Relaxed structures: Pnma CoB(110) on Imma Zn2SnO4(001) [spinel (100)]

3 cells of CoB(110) on 2 of Zn2SnO4(001), with [1-10] along [010]; the film is strained by +4.9% and +2.8% in the plane and −2.2% along its normal. The learned potential PET-MAD placed the film on the substrate, for up to three pairs of terminations. DFT then relaxed up to 6 Å on each side of the interface, with the rest of the substrate held and the rest of the film rigid, and the same atoms of each slab alone.

The interface (B48Co48O96Sn24Zn48), relaxed in r2SCAN+rVV10:
264
Lattice="0 6.236 0 -11.9688 0 0 0 0 50.4" pbc="T T F"
Zn -8.99 4.676 7.594
Zn -3.006 4.676 7.594
O -5.989 0.123 7.843
O -0.004 0.123 7.843
O -5.986 2.992 7.844
O -0.002 2.992 7.844
O -8.98 0.202 8.033
O -2.995 0.202 8.033
Zn -10.66 1.557 7.985
Zn -7.3 1.558 7.979
Zn -4.675 1.557 7.985
Zn -1.316 1.558 7.979
O -8.98 2.913 8.031
O -2.995 2.913 8.031
Zn -5.988 4.676 8.709
Zn -0.003 4.676 8.709
Sn -8.977 0.018 10.143
Sn -2.993 0.018 10.143
O -10.362 1.558 10.144
O -7.593 1.558 10.145
O -4.377 1.558 10.144
O -1.608 1.558 10.145
Sn -8.977 3.098 10.142
Sn -2.992 3.098 10.142
O -10.338 4.675 10.069
O -7.616 4.677 10.072
O -4.354 4.675 10.069
O -1.631 4.677 10.072
Zn -5.984 1.558 11.343
Zn 0.001 1.558 11.343
O -8.977 3.232 12.175
O -2.993 3.232 12.175
O -8.977 6.123 12.175
O -2.993 6.123 12.175
Zn -10.473 4.677 12.269
Zn -7.481 4.677 12.269
Zn -4.488 4.677 12.269
Zn -1.496 4.677 12.269
O -5.984 3.224 12.396
O 0 3.224 12.396
O -5.984 6.13 12.396
O 0 6.13 12.396
Zn -8.977 1.559 13.212
Zn -2.992 1.559 13.212
Sn -5.984 0 14.434
Sn 0 0 14.434
O -10.57 1.559 14.44
O -7.384 1.559 14.44
O -4.585 1.559 14.44
O -1.399 1.559 14.44
Sn -5.984 3.118 14.434
Sn 0 3.118 14.434
O -10.57 4.677 14.429
O -7.384 4.677 14.429
O -4.585 4.677 14.429
O -1.399 4.677 14.429
Zn -8.977 4.677 15.656
Zn -2.992 4.677 15.656
O -5.984 0.106 16.472
O 0 0.106 16.472
O -5.984 3.013 16.472
O 0 3.013 16.472
Zn -10.473 1.559 16.599
Zn -7.481 1.559 16.599
Zn -4.488 1.559 16.599
Zn -1.496 1.559 16.599
O -8.977 0.106 16.726
O -2.992 0.106 16.726
O -8.977 3.013 16.726
O -2.992 3.013 16.726
Zn -5.984 4.677 17.542
Zn 0 4.677 17.542
Sn -8.977 0 18.764
Sn -2.992 0 18.764
O -10.376 1.559 18.758
O -7.577 1.559 18.758
O -4.391 1.559 18.758
O -1.593 1.559 18.758
Sn -8.977 3.118 18.764
Sn -2.992 3.118 18.764
O -10.376 4.677 18.77
O -7.577 4.677 18.77
O -4.391 4.677 18.77
O -1.593 4.677 18.77
Zn -5.984 1.559 19.986
Zn 0 1.559 19.986
O -8.977 3.224 20.802
O -2.992 3.224 20.802
O -8.977 6.13 20.802
O -2.992 6.13 20.802
Zn -10.473 4.677 20.929
Zn -7.481 4.677 20.929
Zn -4.488 4.677 20.929
Zn -1.496 4.677 20.929
O -5.984 3.224 21.056
O 0 3.224 21.056
O -5.984 6.13 21.056
O 0 6.13 21.056
Zn -8.977 1.559 21.872
Zn -2.992 1.559 21.872
Sn -5.984 0 23.094
Sn 0 0 23.094
O -10.57 1.559 23.1
O -7.384 1.559 23.1
O -4.585 1.559 23.1
O -1.399 1.559 23.1
Sn -5.984 3.118 23.094
Sn 0 3.118 23.094
O -10.57 4.677 23.088
O -7.384 4.677 23.088
O -4.585 4.677 23.088
O -1.399 4.677 23.088
Zn -8.977 4.677 24.316
Zn -2.992 4.677 24.316
O -5.984 0.106 25.132
O 0 0.106 25.132
O -5.984 3.013 25.132
O 0 3.013 25.132
Zn -10.473 1.559 25.259
Zn -7.481 1.559 25.259
Zn -4.488 1.559 25.259
Zn -1.496 1.559 25.259
O -8.977 0.106 25.386
O -2.992 0.106 25.386
O -8.977 3.013 25.386
O -2.992 3.013 25.386
Zn -5.984 4.677 26.202
Zn 0 4.677 26.202
Sn -8.988 0.002 27.389
Sn -2.962 0.006 27.418
O -7.572 1.548 27.418
O -4.375 1.551 27.41
Sn -8.958 3.123 27.42
Sn -3.001 3.124 27.425
O -10.373 4.674 27.398
O -7.569 4.701 27.414
O -4.384 4.702 27.402
O -1.588 4.67 27.428
O -10.384 1.561 27.45
O -1.579 1.569 27.462
Zn -5.962 1.498 28.629
Zn -0.005 1.486 28.75
O -8.954 3.276 29.434
O -8.991 6.11 29.403
O -5.949 3.287 29.533
O -3.031 3.285 29.463
Zn -10.468 4.696 29.521
Zn -4.54 4.786 29.509
O -3.007 6.121 29.457
Zn -1.518 4.629 29.581
Zn -7.456 4.822 29.574
O -11.913 3.274 29.741
O -0.037 5.964 29.785
O -5.921 6.211 29.907
Zn -8.984 1.555 30.402
Zn -3.071 1.583 30.535
O -1.356 1.539 31.4
O -10.555 1.354 31.463
Sn -6.136 3.037 31.493
O -7.281 4.693 31.621
O -7.513 1.609 31.68
Sn -11.754 2.908 31.713
O -4.617 1.69 31.801
Sn -0.133 0.024 31.861
Sn -6.088 0.129 32.091
O -9.849 4.319 32.096
O -4.7 4.621 32.167
O -1.942 4.628 32.18
B -9.168 3.942 33.204
B -1.296 4.043 33.266
B -5.159 4.08 33.446
Co -11.28 4.663 33.518
Co -3.265 4.706 33.576
Co -7.258 4.606 33.723
Co -8.28 2.272 34.021
Co -4.234 2.276 33.977
Co -0.289 2.326 34.113
B -6.242 2.896 34.223
B -10.236 2.921 34.319
B -2.277 2.902 34.295
B -0.238 0.275 34.416
B -8.276 0.246 34.46
B -4.179 0.254 34.47
Co -6.214 0.792 34.691
Co -10.22 0.909 34.879
Co -2.239 0.906 34.875
Co -1.226 4.727 35.176
Co -9.259 4.752 35.168
Co -5.165 4.784 35.237
B -11.234 5.407 35.498
B -7.235 5.402 35.537
B -3.2 5.386 35.523
B -5.254 2.51 35.698
B -9.21 2.567 35.743
B -1.288 2.592 35.787
Co -3.244 3.222 36.088
Co -11.195 3.278 36.127
Co -7.216 3.288 36.051
Co -8.2 0.793 36.456
Co -4.268 0.784 36.461
Co -0.256 0.816 36.459
B -10.219 1.475 36.829
B -6.237 1.464 36.814
B -2.251 1.46 36.839
B -8.228 4.915 36.986
B -4.2 4.894 37.003
B -0.233 4.915 36.981
Co -10.231 5.587 37.349
Co -6.239 5.563 37.365
Co -2.238 5.581 37.35
Co -9.205 3.129 37.714
Co -5.237 3.12 37.706
Co -1.251 3.132 37.733
B -11.24 3.807 38.095
B -7.25 3.807 38.095
B -3.261 3.807 38.095
B -9.24 0.985 38.271
B -5.251 0.985 38.271
B -1.261 0.985 38.271
Co -11.223 1.714 38.649
Co -7.233 1.714 38.649
Co -3.243 1.714 38.649
Co -8.217 5.468 38.979
Co -4.227 5.468 38.979
Co -0.237 5.468 38.979
B -10.191 6.145 39.357
B -6.201 6.145 39.357
B -2.211 6.145 39.357
B -8.231 3.366 39.546
B -4.241 3.366 39.546
B -0.252 3.366 39.546
Co -10.214 4.053 39.892
Co -6.224 4.053 39.892
Co -2.235 4.053 39.892
Co -9.209 1.55 40.252
Co -5.219 1.55 40.252
Co -1.23 1.55 40.252
B -11.258 2.28 40.622
B -7.268 2.28 40.622
B -3.279 2.28 40.622
B -9.194 5.712 40.85
B -5.204 5.712 40.85
B -1.215 5.712 40.85
Co -11.179 0.013 41.123
Co -7.189 0.013 41.123
Co -3.2 0.013 41.123
Co -8.228 4 41.489
Co -4.238 4 41.489
Co -0.249 4 41.489
B -10.205 4.641 41.905
B -6.215 4.641 41.905
B -2.226 4.641 41.905
B -8.27 2.125 42.237
B -4.28 2.125 42.237
B -0.291 2.125 42.237
Co -10.258 2.669 42.235
Co -6.269 2.669 42.235
Co -2.279 2.669 42.235
Co -9.222 0.439 42.578
Co -5.232 0.439 42.578
Co -1.243 0.439 42.578
B -11.131 0.98 42.856
B -7.141 0.98 42.856
B -3.152 0.98 42.856
